Relaxed crystal structures

PrPt2Al5 (Immm), relaxed in r2SCAN:
{"group": "Immm", "cell": {"a": 7.26, "b": 9.888, "c": 4.104}, "sites": [["Pr", "2a", 0, 0, 0], ["Pt", "4h", 0, 0.2588, 0.5], ["Al", "2b", 0, 0.5, 0.5], ["Al", "8n", 0.1888, 0.3469, 0]]}

PrPt6B2 (P6/mmm), relaxed in r2SCAN:
{"group": "P6/mmm", "cell": {"a": 7.559, "c": 2.923}, "sites": [["Pr", "1a", 0, 0, 0], ["Pt", "6m", 0.2112, 0.4224, 0.5], ["B", "2c", "1/3", "2/3", 0]]}

PrMg5Pt2 (Immm), relaxed in r2SCAN:
{"group": "Immm", "cell": {"a": 8.206, "b": 9.901, "c": 4.232}, "sites": [["Pr", "2a", 0, 0, 0], ["Pt", "4h", 0, 0.2326, 0.5], ["Mg", "2b", 0, 0.5, 0.5], ["Mg", "8n", 0.1825, 0.3345, 0]]}

PrMg5Pt2 (Immm), relaxed in PBEsol:
{"group": "Immm", "cell": {"a": 8.22, "b": 9.881, "c": 4.184}, "sites": [["Pr", "2a", 0, 0, 0], ["Pt", "4h", 0, 0.2309, 0.5], ["Mg", "2b", 0, 0.5, 0.5], ["Mg", "8n", 0.1832, 0.3358, 0]]}

PrMg5Pt3 (Amm2), relaxed in r2SCAN:
{"group": "Amm2", "cell": {"a": 4.129, "b": 12.224, "c": 7.09}, "sites": [["Pr", "2a", 0, 0, 0.575], ["Pt", "2a", 0, 0, -0.0021], ["Pt", "4e", 0.5, 0.1688, 0.4886], ["Mg", "4d", 0, 0.2028, 0.1924], ["Mg", "2b", 0.5, 0, 0.2286], ["Mg", "4e", 0.5, 0.1302, 0.8713]]}

Mg2Pt (P-62m), relaxed in r2SCAN:
{"group": "P-62m", "cell": {"a": 6.913, "c": 3.927}, "sites": [["Mg", "3f", 0.4106, 0, 0], ["Mg", "3g", 0.7445, 0, 0.5], ["Pt", "1a", 0, 0, 0], ["Pt", "2d", "1/3", "2/3", 0.5]]}

PrMg8Pt (P4/m), relaxed in r2SCAN:
{"group": "P4/m", "cell": {"a": 8.435, "c": 3.151}, "sites": [["Pr", "1a", 0, 0, 0], ["Pt", "1d", 0.5, 0.5, 0.5], ["Mg", "4k", 0.0776, 0.3411, 0.5], ["Mg", "4j", 0.3844, 0.2606, 0]]}

PrMg6Pt3 (Amm2), relaxed in r2SCAN:
{"group": "Amm2", "cell": {"a": 4.047, "b": 7.455, "c": 14.02}, "sites": [["Pr", "2a", 0, 0, 0.01], ["Pt", "2a", 0, 0, 0.6985], ["Pt", "4e", 0.5, 0.2839, 0.9413], ["Mg", "2a", 0, 0, 0.5041], ["Mg", "4d", 0, 0.2016, 0.3077], ["Mg", "2b", 0.5, 0, 0.8233], ["Mg", "4e", 0.5, 0.2917, 0.1355]]}

PrPt3Cd5 (Amm2), relaxed in r2SCAN:
{"group": "Amm2", "cell": {"a": 4.161, "b": 12.458, "c": 7.27}, "sites": [["Pr", "2a", 0, 0, 0.575], ["Pt", "2a", 0, 0, -0.0091], ["Pt", "4e", 0.5, 0.1676, 0.4834], ["Cd", "4d", 0, 0.2049, 0.1895], ["Cd", "2b", 0.5, 0, 0.2308], ["Cd", "4e", 0.5, 0.1288, 0.8605]]}

PrMg5Pt4 (Amm2), relaxed in r2SCAN:
{"group": "Amm2", "cell": {"a": 3.767, "b": 10.099, "c": 10.202}, "sites": [["Pr", "2b", 0.5, 0, 0.18], ["Mg", "2b", 0.5, 0, 0.8578], ["Mg", "4e", 0.5, 0.3439, 0.028], ["Mg", "4d", 0, 0.2569, 0.2715], ["Pt", "2a", 0, 0, 0.3993], ["Pt", "2a", 0, 0, 0.6691], ["Pt", "4d", 0, 0.1501, 1.0133]]}

PrPt3Hg5 (Amm2), relaxed in r2SCAN:
{"group": "Amm2", "cell": {"a": 4.116, "b": 12.729, "c": 7.343}, "sites": [["Pr", "2a", 0, 0, 0.575], ["Pt", "2a", 0, 0, -0.0096], ["Pt", "4e", 0.5, 0.1699, 0.4786], ["Hg", "4d", 0, 0.2066, 0.1862], ["Hg", "2b", 0.5, 0, 0.2393], ["Hg", "4e", 0.5, 0.1277, 0.8516]]}

PrPt3In5 (Amm2), relaxed in r2SCAN:
{"group": "Amm2", "cell": {"a": 4.157, "b": 12.778, "c": 7.272}, "sites": [["Pr", "2a", 0, 0, 0.575], ["Pt", "2a", 0, 0, 1.0034], ["Pt", "4e", 0.5, 0.1743, 0.4927], ["In", "4d", 0, 0.2012, 0.1947], ["In", "2b", 0.5, 0, 0.2484], ["In", "4e", 0.5, 0.1274, 0.8631]]}

PrMg5Pt3 (Amm2), relaxed in PBEsol:
{"group": "Amm2", "cell": {"a": 4.095, "b": 12.219, "c": 7.09}, "sites": [["Pr", "2a", 0, 0, 0.575], ["Pt", "2a", 0, 0, 0.9948], ["Pt", "4e", 0.5, 0.1687, 0.4876], ["Mg", "4d", 0, 0.2027, 0.1921], ["Mg", "2b", 0.5, 0, 0.2296], ["Mg", "4e", 0.5, 0.1298, 0.8688]]}
